Relaxed crystal structures

TlBr (R3m), relaxed in r2SCAN+rVV10:
{"group": "R3m", "cell": {"a": 13.501, "c": 4.439}, "sites": [["Tl", "9b", 0.9055, 0.0945, 0.48], ["Br", "9b", 0.1122, 0.8878, -0.013]]}

TlBr (I41/a), relaxed in r2SCAN+rVV10:
{"group": "I4_1/a", "origin": 1, "cell": {"a": 12.528, "c": 6.575}, "sites": [["Tl", "16f", 0.1615, 0.0952, 0.223], ["Br", "16f", 0.1398, 0.0831, 0.7327]]}

TlBr (R-3), relaxed in r2SCAN+rVV10:
{"group": "R-3", "cell": {"a": 14.908, "c": 6.524}, "sites": [["Tl", "18f", 0.2396, 0.036, 0.2754], ["Br", "18f", 0.207, 0.0347, 0.7674]]}

TlBr (R-3), relaxed in r2SCAN+rVV10:
{"group": "R-3", "cell": {"a": 9.799, "c": 19.836}, "sites": [["Tl", "6c", 0, 0, 0.3244], ["Tl", "18f", 0.3526, 0.3104, 0.2341], ["Br", "6c", 0, 0, 0.1598], ["Br", "18f", 0.6173, 0.6711, 0.2602]]}

TlBr (P42/nmc), relaxed in r2SCAN+rVV10:
{"group": "P4_2/nmc", "origin": 2, "cell": {"a": 9.108, "c": 6.552}, "sites": [["Tl", "8g", 0.25, 0.5204, 0.0556], ["Br", "8g", 0.25, 0.0271, 0.5786]]}

TlBr (P212121), relaxed in r2SCAN+rVV10:
{"group": "P2_12_12_1", "cell": {"a": 6.328, "b": 6.526, "c": 12.723}, "sites": [["Tl", "4a", 0.2862, 0.1055, 0.273], ["Tl", "4a", 0.2993, 0.457, 0.0404], ["Br", "4a", 0.1836, 0.621, 0.2972], ["Br", "4a", 0.3284, 0.9375, 0.0221]]}
